Relaxed point defects in ScGaO3 (P63cm)

Each is one defect in a periodic cell, named by the atoms that it adds and removes. Nearby atoms may have rearranged, and its site needn't be the most stable one. Unless it was free, the lattice is the bulk crystal's, which may come from another functional.

Os in place of one Sc atom (Ga18O54OsSc17, charge -1), loosely relaxed in r2SCAN:
90
Lattice="8.579 4.9531 0 0 9.9061 0 0 0 11.5071" pbc="T T T"
Sc 0.007 0.037 0.009
Sc 2.823 4.937 0.007
Sc 5.747 9.882 0.005
Os 0 3.3 0.261
Sc 2.859 8.251 0.433
Sc 2.816 1.671 0.472
Sc 5.72 3.303 0.453
Sc 0.002 6.551 0.469
Sc 5.763 6.632 0.47
O 4.606 4.951 1.222
O 1.989 6.471 1.225
O 4.834 8.392 1.226
O 1.754 9.895 1.227
O 4.85 11.419 1.223
O 7.705 13.347 1.223
O 1.942 3.471 1.252
O 7.764 6.484 1.253
O 7.45 9.844 1.251
O 2.855 1.656 2.888
O 5.731 6.602 2.885
O 2.859 8.25 2.905
O 8.572 11.543 2.886
O 5.72 13.206 2.903
Ga 1.884 3.307 3.143
Ga 4.769 4.956 3.138
Ga 1.9 6.603 3.144
Ga 7.645 6.617 3.142
Ga 4.765 8.246 3.144
Ga 1.912 9.904 3.145
Ga 7.627 9.879 3.14
Ga 4.76 11.556 3.139
Ga 7.628 13.199 3.139
O 0 3.3 3.278
O 2.862 4.962 3.453
O 0.009 9.894 3.454
O 5.706 9.9 3.454
O 4.927 4.955 5.039
O 1.813 6.75 5.042
O 4.683 8.099 5.041
O 2.08 9.91 5.042
O 4.683 11.695 5.04
O 7.547 13.066 5.04
O 1.921 3.159 5.065
O 7.495 6.661 5.064
O 7.741 9.989 5.064
Sc 2.868 4.952 5.757
Sc 5.713 9.911 5.756
Sc 8.576 14.85 5.757
Sc 0 3.301 6.053
Sc 5.719 3.301 6.198
Sc 5.717 6.588 6.215
Sc 2.859 8.253 6.201
Sc 2.873 11.562 6.216
Sc 8.566 11.565 6.216
O 0.87 1.527 6.941
O 1.099 4.942 6.94
O 6.608 8.386 6.938
O 3.762 3.451 6.987
O 6.828 4.923 6.987
O 3.716 6.468 6.979
O 0.885 8.405 6.978
O 3.978 9.887 6.978
O 6.568 11.436 6.988
O 0 3.301 8.611
O 5.709 6.594 8.614
O 2.876 11.553 8.611
O 8.575 11.572 8.612
O 5.72 3.303 8.695
O 2.859 8.254 8.661
Ga 0.955 1.664 8.855
Ga 3.815 3.294 8.91
Ga 0.941 4.946 8.854
Ga 6.665 4.956 8.909
Ga 3.81 6.601 8.908
Ga 6.683 8.248 8.853
Ga 0.952 8.259 8.907
Ga 3.816 9.904 8.906
Ga 6.679 11.562 8.91
O 2.855 4.944 9.185
O 8.574 4.962 9.186
O 5.728 9.907 9.184
O 1.12 1.753 10.735
O 0.783 5.038 10.734
O 6.679 8.071 10.735
O 3.88 3.162 10.808
O 6.521 4.966 10.808
O 3.892 6.73 10.799
O 1.023 8.119 10.798
O 3.66 9.909 10.799
O 6.758 11.682 10.808

Os in place of one Sc atom (Ga18O54OsSc17, charge +1, atomic moments summing to 2 μB), loosely relaxed in r2SCAN:
90
Lattice="8.579 4.9531 0 0 9.9061 0 0 0 11.5071" pbc="T T T"
Os 8.577 8.254 0.247
Sc 5.719 3.302 0.439
Sc 2.86 8.254 0.441
Sc 0.001 6.618 0.461
Sc 5.707 6.597 0.463
Sc 2.872 11.548 0.462
O 1.803 3.444 1.206
O 4.586 4.938 1.207
O 1.979 6.458 1.193
O 7.8 6.622 1.206
O 4.856 8.391 1.192
O 7.556 9.744 1.203
O 1.745 9.914 1.192
O 4.867 11.408 1.207
O 7.703 13.37 1.208
O 2.866 1.682 2.828
O 5.743 6.58 2.829
O 2.861 8.254 2.848
O 8.548 11.546 2.828
O 5.719 13.206 2.869
Ga 1.884 3.304 3.147
Ga 4.767 4.945 3.142
Ga 1.892 6.606 3.122
Ga 7.639 6.622 3.146
Ga 4.773 8.24 3.122
Ga 1.915 9.917 3.122
Ga 7.636 9.885 3.145
Ga 4.771 11.559 3.142
Ga 7.62 13.21 3.142
O 0 3.301 3.296
O 0.002 0.007 3.401
O 2.852 4.95 3.401
O 5.726 9.899 3.402
O 4.919 4.953 5.03
O 1.813 6.746 5.01
O 4.689 8.102 5.01
O 2.075 9.915 5.009
O 4.688 11.689 5.03
O 7.549 13.074 5.03
O 1.939 3.156 5.052
O 7.483 6.648 5.051
O 7.736 10.007 5.051
Sc 2.869 4.955 5.752
Sc 5.713 9.913 5.752
Sc 8.576 14.849 5.753
Sc 0 3.302 5.986
Sc 5.719 3.301 6.196
Sc 5.717 6.591 6.207
Sc 2.859 8.254 6.167
Sc 2.871 11.561 6.207
Sc 8.569 11.565 6.207
O 0.866 1.535 6.925
O 1.096 4.935 6.924
O 6.617 8.387 6.924
O 3.763 3.445 6.998
O 6.822 4.924 6.999
O 3.721 6.476 6.973
O 0.889 8.398 6.973
O 3.97 9.89 6.973
O 6.573 11.441 7
O 0 3.302 8.636
O 2.849 1.649 8.656
O 5.719 3.302 8.748
O 0.008 6.597 8.658
O 5.722 6.614 8.657
O 2.86 8.256 8.687
Ga 0.939 1.667 8.826
Ga 0.947 4.933 8.826
Ga 6.692 8.259 8.825
Ga 3.808 3.299 8.909
Ga 6.671 4.958 8.909
Ga 3.814 6.611 8.887
Ga 0.958 8.251 8.887
Ga 3.806 9.904 8.886
Ga 6.678 11.555 8.91
O 0.017 0.013 9.209
O 2.841 4.963 9.208
O 5.72 9.885 9.208
O 1.019 1.841 10.77
O 3.85 3.167 10.825
O 0.756 4.915 10.768
O 6.536 4.986 10.825
O 3.912 6.735 10.8
O 1.016 8.104 10.8
O 6.803 8.101 10.767
O 3.65 9.925 10.8
O 6.77 11.658 10.826
Sc 2.869 4.972 11.497
Sc 0.01 9.89 11.499
Sc 5.7 9.904 11.497

Os in place of one Sc atom (Ga18O54OsSc17, charge +3, atomic moments summing to 1.9 μB), loosely relaxed in r2SCAN:
90
Lattice="8.579 4.9531 0 0 9.9061 0 0 0 11.5071" pbc="T T T"
Sc 2.858 4.953 0.009
Sc 5.683 6.641 0.461
Sc 2.906 8.244 0.46
Sc 8.562 8.298 0.458
Sc 8.562 11.509 0.458
Sc 2.904 11.564 0.458
Sc 5.683 13.168 0.458
O 7.791 6.311 1.141
O 1.569 9.904 1.143
O 7.793 13.502 1.141
O 1.97 3.412 1.184
O 4.637 4.95 1.183
O 1.968 6.492 1.183
O 4.845 8.395 1.221
O 7.463 9.904 1.218
O 4.845 11.414 1.218
O 5.765 6.613 2.825
O 8.542 8.216 2.823
O 2.844 8.299 2.825
O 2.844 11.507 2.823
O 8.542 11.589 2.823
O 5.765 13.192 2.823
Ga 1.895 3.283 3.118
Ga 4.784 4.949 3.118
Ga 1.893 6.618 3.118
Ga 7.616 9.902 3.148
Ga 4.767 11.546 3.148
Ga 7.63 6.59 3.177
Ga 4.767 8.258 3.151
Ga 1.891 9.903 3.177
Ga 7.63 13.215 3.176
O 2.858 4.951 3.394
O 5.717 9.902 3.439
O 8.576 14.856 3.439
O 1.818 3.151 5.009
O 4.937 4.951 5.009
O 7.544 6.741 5.049
O 1.817 6.752 5.009
O 4.68 8.107 5.031
O 2.064 9.905 5.049
O 7.792 9.904 5.028
O 4.68 11.701 5.029
O 7.544 13.067 5.048
Sc 2.858 4.951 5.739
Sc 5.718 9.904 5.777
Sc 8.577 14.857 5.753
Sc 5.713 6.608 6.185
Sc 2.865 8.252 6.184
Sc 8.574 8.261 6.184
Sc 8.574 11.547 6.185
Sc 2.866 11.556 6.185
Sc 5.713 13.2 6.184
O 0.864 1.498 6.983
O 3.736 3.433 6.977
O 1.105 4.952 6.978
O 6.845 4.951 6.982
O 3.734 6.469 6.979
O 0.865 8.403 6.982
O 6.598 8.381 6.995
O 3.958 9.904 6.994
O 6.597 11.428 6.996
O 2.849 1.658 8.718
O 0.01 3.297 8.719
O 5.717 3.315 8.721
O 0.011 6.609 8.719
O 5.717 6.59 8.718
O 2.848 8.246 8.719
Ga 0.967 1.677 8.846
Ga 6.644 4.952 8.845
Ga 0.966 8.231 8.846
Ga 3.808 3.307 8.892
Ga 0.958 4.952 8.892
Ga 3.808 6.597 8.894
Ga 6.673 8.25 8.912
Ga 3.807 9.904 8.912
Ga 6.674 11.56 8.913
O 2.858 4.952 9.227
O 5.718 9.906 9.237
O 8.578 4.955 9.314
O 0.948 1.643 10.806
O 3.895 3.153 10.817
O 0.781 4.951 10.817
O 6.678 4.952 10.809
O 3.896 6.749 10.817
O 6.761 8.094 10.832
O 0.947 8.261 10.807
O 3.629 9.903 10.832
O 6.761 11.713 10.833
Os 0.002 9.905 11.454
Sc 5.718 9.904 11.501

Os in place of one Sc atom (Ga18O54OsSc17, charge -3), loosely relaxed in r2SCAN:
90
Lattice="8.579 4.9531 0 0 9.9061 0 0 0 11.5071" pbc="T T T"
Sc 5.725 9.916 0.011
Os 0.033 0.056 0.22
Sc 5.744 3.32 0.441
Sc 0.002 6.634 0.44
Sc 5.727 6.604 0.423
Sc 8.573 8.201 0.421
Sc 2.848 8.266 0.421
Sc 2.822 11.53 0.424
O 1.981 3.432 1.206
O 4.61 4.961 1.204
O 1.987 6.476 1.204
O 4.844 8.394 1.207
O 7.472 9.906 1.205
O 4.843 11.426 1.207
O 7.622 6.537 1.292
O 1.853 9.877 1.293
O 7.697 13.331 1.264
O 2.864 1.667 2.934
O 0.01 3.312 2.933
O 5.719 3.314 2.908
O 0.006 6.605 2.908
O 5.692 6.611 2.95
O 2.876 8.239 2.951
Ga 1.908 3.305 3.141
Ga 4.764 4.958 3.14
Ga 1.908 6.609 3.14
Ga 4.765 8.256 3.147
Ga 7.635 9.91 3.132
Ga 4.768 11.572 3.134
Ga 7.611 6.621 3.194
Ga 1.929 9.906 3.195
Ga 7.635 13.222 3.172
O 2.86 4.957 3.426
O 5.722 9.911 3.442
O 0.014 0.02 3.494
O 4.915 4.952 5.05
O 1.832 6.73 5.048
O 7.793 9.914 5.05
O 1.838 3.183 5.053
O 7.536 6.763 5.08
O 4.692 8.126 5.065
O 2.094 9.91 5.082
O 4.693 11.705 5.05
O 7.543 13.064 5.065
Sc 2.861 4.957 5.743
Sc 5.725 9.915 5.745
Sc 0.003 0.006 5.804
Sc 2.874 1.666 6.206
Sc 0.005 3.322 6.205
Sc 5.718 3.313 6.204
Sc 0.009 6.609 6.202
Sc 5.714 6.61 6.208
Sc 2.868 8.255 6.208
O 0.902 1.564 6.922
O 6.789 4.96 6.93
O 0.899 8.36 6.927
O 3.74 3.453 6.968
O 1.119 4.965 6.969
O 3.73 6.464 6.964
O 6.589 8.413 6.964
O 3.992 9.914 6.965
O 6.594 11.423 6.966
O 5.727 6.606 8.642
O 2.858 8.262 8.642
O 8.576 8.258 8.636
O 2.866 11.56 8.634
O 5.732 3.314 8.653
O 0.007 6.623 8.654
O 0.004 0.01 8.879
Ga 0.945 1.634 8.882
Ga 3.824 3.301 8.903
Ga 0.946 4.96 8.903
Ga 6.707 4.961 8.919
Ga 3.816 6.607 8.893
Ga 0.943 8.291 8.915
Ga 6.674 8.262 8.893
Ga 3.818 9.911 8.894
Ga 6.683 11.572 8.901
O 2.859 4.949 9.196
O 5.728 9.92 9.209
O 1.051 1.815 10.76
O 3.909 3.167 10.805
O 0.79 4.966 10.804
O 6.551 4.97 10.805
O 3.892 6.741 10.793
O 6.756 8.116 10.798
O 1.03 8.161 10.804
O 3.652 9.911 10.797
O 6.762 11.712 10.813
Sc 2.854 4.943 11.5

Os in place of one Sc atom (Ga18O54OsSc17, atomic moments summing to 1 μB), loosely relaxed in r2SCAN:
90
Lattice="8.579 4.9531 0 0 9.9061 0 0 0 11.5071" pbc="T T T"
Sc 0.009 0.013 0.002
Sc 2.845 4.953 0.003
Sc 5.719 9.902 0.012
Os 8.574 8.255 0.268
Sc 2.854 8.25 0.445
Sc 2.845 1.647 0.463
Sc 5.718 3.306 0.451
Sc 5.729 6.616 0.476
Sc 8.571 11.54 0.477
O 1.85 3.44 1.226
O 4.587 4.945 1.221
O 1.98 6.459 1.215
O 7.79 6.551 1.231
O 4.841 8.392 1.216
O 7.485 9.821 1.235
O 1.75 9.9 1.218
O 4.855 11.418 1.223
O 7.698 13.363 1.224
O 2.855 1.673 2.863
O 5.713 3.303 2.893
O 5.733 6.591 2.857
O 2.855 8.249 2.884
O 8.558 11.553 2.867
Ga 1.873 3.306 3.149
Ga 4.762 4.952 3.147
Ga 1.891 6.604 3.142
Ga 7.638 6.625 3.147
Ga 4.764 8.244 3.141
Ga 1.911 9.912 3.14
Ga 7.622 9.89 3.146
Ga 4.758 11.562 3.149
Ga 7.619 13.212 3.148
O 8.569 8.262 3.289
O 0.002 0.004 3.434
O 2.849 4.953 3.428
O 5.705 9.902 3.438
O 4.918 4.957 5.04
O 1.811 6.746 5.034
O 4.684 8.099 5.032
O 2.076 9.912 5.031
O 4.682 11.696 5.042
O 7.544 13.073 5.043
O 1.922 3.156 5.064
O 7.487 6.659 5.063
O 7.734 10 5.065
Sc 2.863 4.953 5.759
Sc 5.71 9.913 5.76
Sc 8.573 14.851 5.761
Sc 8.576 8.255 6.035
Sc 5.716 3.303 6.204
Sc 5.714 6.592 6.217
Sc 2.856 8.252 6.192
Sc 2.869 11.56 6.219
Sc 8.564 11.565 6.219
O 0.867 1.529 6.941
O 1.095 4.938 6.942
O 6.61 8.388 6.941
O 3.757 3.451 6.997
O 6.82 4.927 6.998
O 3.716 6.47 6.985
O 0.885 8.401 6.983
O 3.971 9.886 6.981
O 6.566 11.439 7
O 0.002 3.296 8.63
O 5.714 6.608 8.647
O 2.867 11.552 8.634
O 8.577 11.557 8.642
O 5.716 3.305 8.723
O 2.857 8.254 8.681
Ga 6.689 8.254 8.85
Ga 0.951 1.66 8.853
Ga 3.809 3.297 8.913
Ga 0.941 4.937 8.852
Ga 6.665 4.958 8.914
Ga 3.809 6.606 8.905
Ga 0.951 8.251 8.904
Ga 3.812 9.902 8.901
Ga 6.674 11.559 8.915
O 0 0.006 9.201
O 2.844 4.954 9.208
O 5.722 9.895 9.205
O 1.08 1.775 10.756
O 3.862 3.167 10.821
O 0.75 4.978 10.76
O 6.523 4.983 10.824
O 3.904 6.732 10.807
O 1.019 8.109 10.806
O 6.756 8.104 10.765
O 3.652 9.916 10.804
O 6.756 11.68 10.82

Os in place of one Sc atom (Ga18O54OsSc17, charge +2, atomic moments summing to 2.9 μB), loosely relaxed in r2SCAN:
90
Lattice="8.579 4.9531 0 0 9.9061 0 0 0 11.5071" pbc="T T T"
Os 0.001 3.301 0.246
Sc 5.718 3.301 0.436
Sc 2.861 8.255 0.443
Sc 5.694 6.585 0.465
Sc 2.889 11.543 0.465
Sc 8.576 11.589 0.464
O 1.743 3.436 1.204
O 4.583 4.941 1.204
O 1.97 6.45 1.179
O 7.825 6.678 1.203
O 4.87 8.387 1.18
O 7.591 9.696 1.201
O 1.739 9.927 1.18
O 4.867 11.404 1.204
O 7.707 13.372 1.203
O 2.864 1.693 2.816
O 5.755 6.576 2.815
O 2.861 8.253 2.823
O 8.538 11.538 2.815
O 5.718 13.206 2.855
Ga 4.768 4.941 3.144
Ga 1.89 6.603 3.116
Ga 4.775 8.24 3.116
Ga 1.913 9.918 3.116
Ga 4.773 11.562 3.144
Ga 7.615 13.21 3.144
Ga 1.884 3.298 3.175
Ga 7.634 6.625 3.174
Ga 7.64 9.887 3.174
O 0 3.301 3.269
O 2.848 4.941 3.384
O 8.574 4.967 3.384
O 5.735 9.9 3.384
O 4.919 4.954 5.026
O 1.815 6.746 4.999
O 4.689 8.105 5
O 2.073 9.913 4.999
O 4.689 11.689 5.026
O 7.549 13.075 5.026
O 1.931 3.158 5.063
O 7.489 6.654 5.062
O 7.738 9.999 5.062
Sc 2.872 4.958 5.752
Sc 5.708 9.914 5.753
Sc 8.576 14.844 5.754
Sc 0 3.302 6.015
Sc 5.719 3.301 6.196
Sc 5.713 6.589 6.202
Sc 2.859 8.254 6.156
Sc 2.875 11.558 6.201
Sc 8.569 11.569 6.201
O 0.87 1.527 6.917
O 1.101 4.943 6.917
O 6.608 8.387 6.917
O 3.765 3.441 7.005
O 6.818 4.924 7.006
O 3.724 6.477 6.977
O 0.889 8.393 6.976
O 3.966 9.891 6.975
O 6.575 11.445 7.007
O 0.001 3.303 8.628
O 2.839 1.65 8.682
O 0.013 6.587 8.684
O 5.729 6.624 8.683
O 2.86 8.256 8.704
Ga 0.936 1.658 8.801
O 5.719 3.302 8.781
Ga 0.958 4.934 8.801
Ga 6.687 8.269 8.801
Ga 3.807 3.299 8.912
Ga 6.672 4.96 8.913
Ga 3.816 6.616 8.885
Ga 0.962 8.248 8.884
Ga 3.802 9.903 8.883
Ga 6.678 11.554 8.913
O 0.026 0.018 9.222
O 2.832 4.968 9.221
O 5.72 9.876 9.221
O 0.981 1.89 10.769
O 3.835 3.171 10.838
O 0.731 4.857 10.768
O 6.545 4.996 10.838
O 3.917 6.731 10.806
O 1.011 8.101 10.805
O 6.867 8.11 10.768
O 3.649 9.932 10.804
O 6.775 11.644 10.839
Sc 2.881 4.981 11.496
Sc 0.012 9.874 11.496
Sc 5.683 9.911 11.495
